Relaxed structures: Cmcm ZrSi2(010) on I4/mmm Nd2O2Te(103)

11 cells of ZrSi2(010) on 4 of Nd2O2Te(103), with [20-1] along [010]; the film is strained by +0.3% and −3.8% in the plane and +1.6% along its normal. The learned potential PET-MAD placed the film on the substrate, for up to three pairs of terminations. DFT then relaxed up to 6 Å on each side of the interface, with the rest of the substrate held and the rest of the film rigid, and the same atoms of each slab alone.

The interface (56 Nd, 56 O, 88 Si, 28 Te and 44 Zr atoms), relaxed in r2SCAN+rVV10:
272
Lattice="8.0912 0 0 -4.0456 17.6846 0 0 0 48" pbc="T T F"
O 2.025 3.983 6.843
O 6.07 3.983 6.843
O 0.002 12.826 6.843
O 4.048 12.826 6.843
Te 2.017 7.786 7.54
Te 6.063 7.786 7.54
Te -0.006 16.628 7.54
Te 4.04 16.628 7.54
Nd 2.021 1.726 7.557
Nd 6.067 1.726 7.557
Nd -0.004 4.866 7.564
Nd 4.042 4.866 7.564
Nd -0.001 10.568 7.557
Nd 4.044 10.568 7.557
Nd -2.027 13.708 7.564
Nd 2.019 13.708 7.564
O 0 2.642 8.319
O 4.045 2.642 8.319
O -2.023 11.484 8.319
O 2.023 11.484 8.319
O 2.024 1.303 9.831
O 6.069 1.303 9.831
O 0.001 10.145 9.831
O 4.047 10.145 9.831
Te 2.023 5.015 10.526
Te 6.069 5.015 10.526
Nd -0.002 7.848 10.46
Nd 4.044 7.848 10.46
Te 0.001 13.857 10.526
Te 4.046 13.857 10.526
Nd -2.024 16.691 10.46
Nd 2.021 16.691 10.46
Nd 0 2.17 10.68
Nd 4.045 2.17 10.68
Nd -2.023 11.012 10.68
Nd 2.023 11.012 10.68
O 2.023 8.751 11.316
O 6.068 8.751 11.316
O 0 17.593 11.316
O 4.046 17.593 11.316
O 0 7.379 12.834
O 4.046 7.379 12.834
O -2.023 16.221 12.834
O 2.023 16.221 12.834
Nd 0 5.143 13.506
Nd 4.046 5.143 13.506
Nd -2.023 13.985 13.506
Nd 2.023 13.985 13.506
Te 2.023 2.264 13.57
Te 6.068 2.264 13.57
Nd 2.023 8.226 13.634
Nd 6.068 8.226 13.634
Te 0 11.106 13.57
Te 4.046 11.106 13.57
Nd 0 17.069 13.634
Nd 4.046 17.069 13.634
O 2.023 5.99 14.306
O 6.068 5.99 14.306
O 0 14.833 14.306
O 4.046 14.833 14.306
O 0 4.602 15.777
O 4.046 4.602 15.777
O -2.023 13.445 15.777
O 2.023 13.445 15.777
Nd 0 2.367 16.448
Nd 4.046 2.367 16.448
Nd -2.023 11.209 16.448
Nd 2.023 11.209 16.448
Te 0 8.329 16.512
Te 4.046 8.329 16.512
Te -2.023 17.172 16.512
Te 2.023 17.172 16.512
Nd 2.023 5.45 16.576
Nd 6.068 5.45 16.576
Nd 0 14.292 16.576
Nd 4.046 14.292 16.576
O 2.023 3.214 17.248
O 6.068 3.214 17.248
O 0 12.056 17.248
O 4.046 12.056 17.248
O 0 1.826 18.719
O 4.046 1.826 18.719
O -2.023 10.668 18.719
O 2.023 10.668 18.719
Nd 2.023 8.432 19.391
Nd 6.068 8.432 19.391
Nd 0 17.275 19.391
Nd 4.046 17.275 19.391
Nd 2.023 2.673 19.519
Nd 6.068 2.673 19.519
Te 0 5.553 19.455
Te 4.046 5.553 19.455
Nd 0 11.516 19.519
Nd 4.046 11.516 19.519
Te -2.023 14.395 19.455
Te 2.023 14.395 19.455
O 2.023 0.438 20.191
O 6.068 0.438 20.191
O 0 9.28 20.191
O 4.046 9.28 20.191
O 6.07 7.881 21.645
O 4.05 16.726 21.631
O 2.031 7.903 21.702
O 0.015 16.754 21.693
Te 0.011 2.871 22.421
Nd 2.025 5.676 22.413
Nd 6.092 5.656 22.401
Te 2.046 11.542 22.444
Te -2.011 11.693 22.419
Nd -0.005 14.533 22.385
Nd 4.073 14.514 22.381
Te 4.061 2.723 22.453
Nd 4.077 8.741 22.459
Nd -0.02 8.777 22.453
Nd -2.037 17.63 22.45
Nd 2.063 17.596 22.462
O -2.012 15.415 23.143
O 4.058 6.508 23.198
O 0.009 6.572 23.166
O 2.035 15.348 23.162
O 6.179 5.128 24.689
O 1.956 5.188 24.724
O 4.146 13.989 24.676
O -0.084 14.052 24.695
Te 0.068 0.128 25.111
Te -2.04 8.981 25.178
Nd -0.001 11.803 25.301
Nd 2.05 2.952 25.355
Nd 4.024 11.763 25.415
Nd 6.072 2.894 25.478
Nd 4.127 5.987 25.505
Nd -0.015 6.149 25.465
Nd 2.067 14.827 25.454
Nd -2.048 15.015 25.454
Te 4.121 0.059 25.571
Te 1.96 8.904 25.642
O 4.058 3.72 25.73
O 2.015 12.567 25.652
O -2.006 12.683 26.428
O 0.008 3.818 26.491
Si -2.102 12.495 28.108
Si 0.003 3.754 28.179
Si -0.33 17.392 28.196
Si -1.581 6.936 28.283
Si 1.726 8.548 28.254
Si 7.07 1.222 28.407
Si 4.133 7.736 28.429
Si 0.358 11.738 28.392
Si 3.588 13.392 28.449
Si 2.21 16.544 28.393
Si 1.402 0.471 28.47
Si 4.772 2.217 28.488
Si 2.399 2.879 28.483
Si 5.579 4.579 28.458
Si 3.199 5.354 28.481
Si 0.865 6.212 28.526
Si -0.644 9.417 28.456
Si 4.994 10.214 28.454
Si 2.74 11.086 28.515
Si 1.261 14.206 28.48
Si -1.144 15.117 28.488
Si -3.549 15.777 28.484
Zr 0.653 2.135 30.55
Zr -0.443 13.39 30.529
Zr 5.446 0.53 30.572
Zr -0.818 5.359 30.559
Zr 2.499 6.965 30.622
Zr 5.799 8.563 30.553
Zr 1.029 10.168 30.59
Zr 3.964 3.749 30.652
Zr 4.314 11.78 30.695
Zr 2.87 14.989 30.662
Zr -1.943 16.59 30.696
Si 3.042 1.327 31.386
Si 6.361 2.938 31.384
Si 1.562 4.545 31.403
Si 4.891 6.161 31.396
Si 0.098 7.768 31.381
Si 3.418 9.37 31.396
Si -1.365 10.972 31.389
Si 1.925 12.579 31.392
Si -2.827 14.188 31.407
Si 0.47 15.798 31.393
Si 3.771 17.42 31.391
Si 7.092 1.333 32.954
Si 2.311 2.941 32.954
Si 5.621 4.549 32.954
Si 0.84 6.157 32.954
Si 4.149 7.764 32.954
Si -0.632 9.372 32.954
Si 2.678 10.98 32.954
Si -2.103 12.587 32.954
Si 1.207 14.195 32.954
Si -3.574 15.803 32.954
Si -0.264 17.41 32.954
Zr 1.391 0.529 33.779
Zr 4.701 2.136 33.779
Zr -0.08 3.744 33.779
Zr 3.23 5.352 33.779
Zr -1.551 6.96 33.779
Zr 1.759 8.567 33.779
Zr 5.069 10.175 33.779
Zr 0.287 11.783 33.779
Zr 3.597 13.39 33.779
Zr -1.184 14.998 33.779
Zr 2.126 16.606 33.779
Si 3.046 1.331 35.925
Si 6.356 2.939 35.925
Si 1.575 4.546 35.925
Si 4.885 6.154 35.925
Si 0.104 7.762 35.925
Si 3.414 9.37 35.925
Si -1.367 10.977 35.925
Si 1.942 12.585 35.925
Si -2.839 14.193 35.925
Si 0.471 15.8 35.925
Si 3.781 17.408 35.925
Si 5.435 0.526 35.951
Si 0.654 2.134 35.951
Si 3.964 3.741 35.951
Si -0.818 5.349 35.951
Si 2.492 6.957 35.951
Si 5.803 8.564 35.951
Si 1.021 10.172 35.951
Si 4.331 11.78 35.951
Si -0.45 13.387 35.951
Si 2.86 14.995 35.951
Si -1.921 16.603 35.951
Zr 7.089 1.334 38.067
Zr 2.308 2.942 38.067
Zr 5.618 4.549 38.067
Zr 0.837 6.157 38.067
Zr 4.147 7.765 38.067
Zr -0.634 9.372 38.067
Zr 2.676 10.98 38.067
Zr -2.105 12.588 38.067
Zr 1.205 14.195 38.067
Zr -3.577 15.803 38.067
Zr -0.266 17.411 38.067
Si 1.389 0.53 39.004
Si 4.699 2.138 39.004
Si -0.082 3.746 39.004
Si 3.228 5.353 39.004
Si -1.554 6.961 39.004
Si 1.756 8.569 39.004
Si 5.066 10.176 39.004
Si 0.285 11.784 39.004
Si 3.595 13.392 39.004
Si -1.186 14.999 39.004
Si 2.124 16.607 39.004
Si 5.431 0.531 40.715
Si 0.65 2.139 40.715
Si 3.96 3.746 40.715
Si -0.821 5.354 40.715
Si 2.489 6.962 40.715
Si 5.799 8.569 40.715
Si 1.018 10.177 40.715
Si 4.328 11.785 40.715
Si -0.454 13.393 40.715
Si 2.856 15 40.715
Si -1.925 16.608 40.715
Zr 3.04 1.335 41.054
Zr 6.35 2.943 41.054
Zr 1.569 4.55 41.054
Zr 4.879 6.158 41.054
Zr 0.098 7.766 41.054
Zr 3.408 9.373 41.054
Zr -1.373 10.981 41.054
Zr 1.937 12.589 41.054
Zr -2.845 14.197 41.054
Zr 0.466 15.804 41.054
Zr 3.776 17.412 41.054

The strained slab of Cmcm ZrSi2(010) alone (88 Si and 44 Zr atoms), relaxed in r2SCAN+rVV10:
132
Lattice="8.0912 0 0 -4.0456 17.6846 0 0 0 25.92" pbc="T T F"
Si 1.445 0.582 6.586
Si 4.757 2.178 6.593
Si 2.363 2.989 6.646
Si -0.027 3.799 6.598
Si 3.284 5.403 6.584
Si -1.495 7.002 6.595
Si 4.202 7.811 6.646
Si 1.812 8.623 6.595
Si 5.123 10.223 6.586
Si 0.343 11.829 6.597
Si -2.048 12.636 6.649
Si 3.651 13.445 6.59
Si -1.128 15.042 6.59
Si -3.521 15.851 6.649
Si 2.18 16.657 6.598
Si 7.143 1.379 6.656
Si 5.68 4.601 6.653
Si 0.89 6.202 6.656
Si -0.574 9.423 6.654
Si 2.731 11.027 6.653
Si 1.26 14.243 6.655
Si -0.206 17.461 6.652
Zr 5.49 0.577 8.892
Zr 0.709 2.186 8.886
Zr 4.019 3.793 8.883
Zr -0.762 5.401 8.893
Zr 2.548 7.008 8.885
Zr 5.858 8.616 8.884
Zr 1.077 10.224 8.892
Zr 4.387 11.832 8.885
Zr -0.394 13.439 8.889
Zr 2.916 15.047 8.889
Zr -1.865 16.655 8.883
Si 3.099 1.382 9.601
Si 6.409 2.989 9.602
Si 1.629 4.597 9.601
Si 4.938 6.205 9.601
Si 0.158 7.812 9.602
Si 3.468 9.42 9.601
Si -1.314 11.027 9.601
Si 1.997 12.636 9.602
Si -2.785 14.243 9.601
Si 0.525 15.85 9.602
Si 3.836 17.459 9.601
Si 7.145 1.382 11.181
Si 2.364 2.989 11.181
Si 5.674 4.597 11.181
Si 0.893 6.205 11.181
Si 4.203 7.812 11.181
Si -0.578 9.42 11.181
Si 2.732 11.028 11.181
Si -2.049 12.635 11.181
Si 1.261 14.243 11.181
Si -3.52 15.851 11.181
Si -0.21 17.459 11.181
Zr 1.444 0.577 12.007
Zr 4.755 2.184 12.007
Zr -0.027 3.792 12.007
Zr 3.284 5.4 12.007
Zr -1.498 7.008 12.007
Zr 1.812 8.615 12.007
Zr 5.122 10.223 12.007
Zr 0.341 11.831 12.007
Zr 3.651 13.438 12.007
Zr -1.13 15.046 12.007
Zr 2.18 16.654 12.007
Si 5.488 0.574 14.179
Si 3.1 1.379 14.152
Si 0.707 2.182 14.179
Si 6.41 2.987 14.152
Si 4.017 3.789 14.179
Si 1.628 4.595 14.152
Si -0.764 5.397 14.179
Si 4.939 6.202 14.152
Si 2.546 7.005 14.179
Si 0.157 7.81 14.152
Si 5.856 8.612 14.179
Si 3.467 9.418 14.152
Si 1.075 10.22 14.179
Si -1.314 11.025 14.152
Si 4.385 11.828 14.179
Si 1.996 12.633 14.152
Si -0.396 13.436 14.179
Si -2.785 14.241 14.152
Si 2.914 15.043 14.179
Si 0.525 15.848 14.152
Si -1.867 16.651 14.179
Si 3.835 17.456 14.152
Zr 7.143 1.382 16.295
Zr 2.362 2.99 16.295
Zr 5.672 4.597 16.295
Zr 0.891 6.205 16.295
Zr 4.201 7.813 16.295
Zr -0.581 9.421 16.295
Zr 2.729 11.028 16.295
Zr -2.052 12.636 16.295
Zr 1.258 14.244 16.295
Zr -3.523 15.851 16.295
Zr -0.213 17.459 16.295
Si 1.442 0.578 17.232
Si 4.752 2.186 17.232
Si -0.029 3.794 17.232
Si 3.281 5.401 17.232
Si -1.5 7.009 17.232
Si 1.81 8.617 17.232
Si 5.12 10.225 17.232
Si 0.339 11.832 17.232
Si 3.649 13.44 17.232
Si -1.132 15.048 17.232
Si 2.178 16.655 17.232
Si 5.485 0.579 18.942
Si 0.703 2.187 18.942
Si 4.013 3.794 18.942
Si -0.768 5.402 18.942
Si 2.542 7.01 18.942
Si 5.852 8.617 18.942
Si 1.071 10.225 18.942
Si 4.381 11.833 18.942
Si -0.4 13.441 18.942
Si 2.91 15.048 18.942
Si -1.871 16.656 18.942
Zr 3.094 1.383 19.282
Zr 6.404 2.991 19.282
Zr 1.623 4.598 19.282
Zr 4.933 6.206 19.282
Zr 0.151 7.814 19.282
Zr 3.462 9.422 19.282
Zr -1.32 11.029 19.282
Zr 1.99 12.637 19.282
Zr -2.791 14.245 19.282
Zr 0.519 15.852 19.282
Zr 3.829 17.46 19.282
